Relaxed structures: GaAs0.625Sb0.375/GaSb on GaAs0.3125Sb0.6875(110)

Each layer is strained to the substrate's lattice, and an alloy is one quasirandom cell.

Bulk GaAs0.625Sb0.375, strained in its (110) plane (GaAs0.625Sb0.375), relaxed in r2SCAN+rVV10:
{"group": "Pm", "cell": {"a": 8.437, "b": 8.146, "c": 11.932, "beta": 90.0}, "sites": [["As", "1a", 0.2447, 0, 0.3713], ["As", "1b", 0.2451, 0.5, 0.8807], ["As", "1b", 0.248, 0.5, 0.3717], ["As", "1b", 0.7541, 0.5, 0.3711], ["As", "2c", 0.003, 0.2542, 0.1307], ["As", "2c", 0.0052, 0.2537, 0.6219], ["As", "2c", 0.4964, 0.2539, 0.13], ["Ga", "1a", 0.0003, 0, 0.0162], ["Ga", "1a", 0.0117, 0, 0.5029], ["Ga", "1a", 0.4844, 0, 0.4898], ["Ga", "1a", 0.4997, 0, 0.0119], ["Ga", "1b", 0.0022, 0.5, 0.4951], ["Ga", "1b", 0.0109, 0.5, 0.0071], ["Ga", "1b", 0.4878, 0.5, 0.0036], ["Ga", "1b", 0.501, 0.5, 0.4816], ["Ga", "2c", 0.2393, 0.2628, 0.7515], ["Ga", "2c", 0.2479, 0.2512, 0.2507], ["Ga", "2c", 0.7514, 0.2619, 0.2435], ["Ga", "2c", 0.7625, 0.25, 0.7415], ["Sb", "1a", 0.246, 0, 0.881], ["Sb", "1a", 0.7516, 0, 0.373], ["Sb", "1a", 0.7543, 0, 0.8802], ["Sb", "1b", 0.7533, 0.5, 0.8791], ["Sb", "2c", 0.4966, 0.254, 0.622]]}

Bulk GaSb, strained in its (110) plane (GaSb), relaxed in r2SCAN+rVV10:
{"group": "Imm2", "cell": {"a": 4.219, "b": 4.381, "c": 5.966}, "sites": [["Ga", "2a", 0, 0, 0.003], ["Sb", "2b", 0, 0.5, 0.247]]}

A superlattice of the two layers (20 As, 64 Ga and 44 Sb atoms), relaxed in r2SCAN:
128
Lattice="8.4372 0 0 0 11.932 0 0 0 33.8171" pbc="T T T"
As 2.1 4.444 1.033
As 6.347 4.437 0.999
Ga 4.224 5.772 0.95
As 2.087 10.462 1.012
Sb 6.341 10.454 1.014
Ga 0.094 0.002 1.09
Ga 0.009 5.855 1.09
Ga 4.115 11.906 1.138
Ga 6.332 2.875 2.923
Ga 2.018 8.921 2.937
As 0.029 1.538 3.03
Ga 2.1 2.971 3.042
Sb 4.189 7.394 2.996
Ga 6.437 8.796 3.034
As 4.186 1.532 3.066
As 0.047 7.384 3.059
Ga 4.216 0.114 5.111
Ga 0.001 0.171 5.097
As 2.066 4.402 5.09
Sb 6.347 4.417 5.067
Ga 4.091 5.809 5.068
Ga 0.101 5.967 5.109
Sb 2.074 10.487 5.069
Sb 6.365 10.474 5.067
Ga 2.091 2.962 7.132
Sb 4.192 7.393 7.143
Ga 6.434 8.825 7.116
As 0.024 1.531 7.165
As 4.187 1.522 7.167
Ga 6.337 2.877 7.207
As 0.042 7.396 7.16
Ga 2.02 8.939 7.211
As 2.09 4.416 9.148
As 6.358 4.404 9.144
As 2.07 10.476 9.147
Ga 4.114 0.013 9.16
Ga 0.09 0.051 9.161
Ga 4.225 5.728 9.163
Ga 0.013 5.881 9.157
Sb 6.352 10.455 9.168
As 4.186 1.527 11.15
Ga 6.339 2.877 11.079
Ga 2.021 8.933 11.08
As 0.028 1.537 11.152
Ga 2.093 2.972 11.168
As 0.045 7.39 11.161
Sb 4.189 7.384 11.194
Ga 6.434 8.812 11.213
Ga 4.217 0.101 13.198
Ga 0.001 0.161 13.214
As 2.065 4.403 13.216
Sb 6.348 4.42 13.212
Ga 0.092 5.966 13.219
Sb 2.073 10.487 13.209
Sb 6.365 10.481 13.244
Ga 4.098 5.803 13.279
As 4.204 1.52 15.236
Ga 2.1 2.922 15.22
As 0.012 1.524 15.278
Ga 6.333 2.849 15.315
As 0.024 7.426 15.25
Sb 4.204 7.43 15.327
Ga 2.012 8.896 15.306
Ga 6.434 8.861 15.306
Ga 0.004 0.107 17.307
Ga 4.211 0.08 17.252
Ga 0.004 6.033 17.296
Sb 2.095 4.453 17.382
Sb 6.346 4.451 17.417
Sb 2.091 10.473 17.403
Sb 6.343 10.47 17.386
Ga 4.219 5.958 17.47
Sb 4.222 1.489 19.516
Sb 8.433 7.473 19.526
Sb 8.433 1.488 19.565
Ga 2.101 3.015 19.583
Ga 6.335 3.027 19.617
Sb 4.223 7.479 19.608
Ga 2.106 9.011 19.594
Ga 6.33 9.026 19.587
Ga 4.218 0.051 21.737
Ga 0.001 6.017 21.736
Ga 0.002 0.039 21.764
Sb 2.112 4.486 21.766
Sb 6.325 4.49 21.795
Ga 4.217 6.022 21.79
Sb 2.111 10.448 21.792
Sb 6.327 10.451 21.787
Sb 4.217 1.503 23.945
Sb 0.002 7.459 23.949
Sb 0.002 1.503 23.955
Ga 2.109 3.034 23.963
Ga 6.33 3.029 23.981
Sb 4.217 7.466 23.978
Ga 2.108 8.993 23.984
Ga 6.329 8.988 23.969
Ga 4.218 0.051 26.15
Sb 6.331 10.458 26.145
Ga 0.002 0.053 26.151
Sb 2.108 4.474 26.168
Sb 6.33 4.477 26.177
Ga 0.002 6.009 26.153
Ga 4.218 6.001 26.155
Sb 2.107 10.455 26.172
Sb 4.221 7.476 28.323
Sb 8.436 7.47 28.348
Ga 6.329 9.006 28.33
Sb 4.222 1.495 28.359
Sb 8.436 1.494 28.355
Ga 2.109 3.019 28.367
Ga 6.33 3.029 28.377
Ga 2.109 9 28.367
Ga 0.009 6.015 30.545
Ga 4.21 6.026 30.5
Sb 6.326 10.447 30.526
Ga 0.005 0.046 30.553
Ga 4.217 0.062 30.574
Sb 2.115 4.482 30.556
Sb 6.323 4.488 30.572
Sb 2.115 10.443 30.576
Sb 0.018 1.512 32.742
Sb 4.2 7.43 32.708
Ga 6.325 8.956 32.689
Sb 4.204 1.512 32.788
Ga 6.337 3.049 32.793
Ga 2.103 3.077 32.796
Sb 0.016 7.436 32.767
Ga 2.108 9.031 32.811
